Relaxed surfaces of HgCd4S5 (R3m)

Miller indices refer to the conventional cell with roughly a = 4.2 Å, c = 51.4 Å. A slab's termination, or an adsorbate's site, needn't be the most stable one. Unless it was free, the lattice is the bulk crystal's, which may come from another functional.

A (11-20) slab with H added as an adsorbate (Cd16HHg4S20), relaxed in RPBE with the first 20 atoms held:
41
Lattice="7.3764 0 0 2.4588 17.3709 0 0 0 20.7681" pbc="T T F"
S 5.031 16.543 5.826
S 7.471 2.692 5.868
S 5.021 6.154 5.868
S 2.56 9.616 5.87
S 7.475 13.08 5.871
Hg 0.385 0.255 6.377
Cd 5.249 3.719 6.384
Cd 2.802 7.184 6.386
Cd 7.718 10.647 6.385
Cd 5.257 14.111 6.392
Hg 3.688 -0.002 8.069
S 3.688 2.624 8.069
Cd 1.229 3.474 8.069
S 1.229 6.08 8.069
Cd 6.147 6.94 8.069
S 6.147 9.542 8.069
Cd 3.688 10.402 8.069
S 3.688 13.005 8.069
Cd 8.606 13.862 8.069
S 8.606 16.465 8.069
S 7.329 2.613 10.23
Cd 4.902 3.486 10.207
S 4.886 6.093 10.224
S 2.429 9.544 10.201
S 7.398 13.007 10.249
Cd 2.404 6.947 10.278
Cd 7.321 10.398 10.292
Cd 4.858 13.765 10.274
S 4.83 16.415 10.259
Hg 9.612 17.26 10.47
Cd 1.358 3.861 11.864
Cd 6.433 7.201 11.901
Cd 3.987 10.555 11.915
Hg 6.556 16.508 11.9
Cd 8.972 13.913 12.043
S 3.577 2.64 12.346
S 1.293 6.237 12.516
S 6.224 9.609 12.49
S 3.845 12.981 12.512
S 8.672 16.288 12.935
H 4.076 3.567 13.198
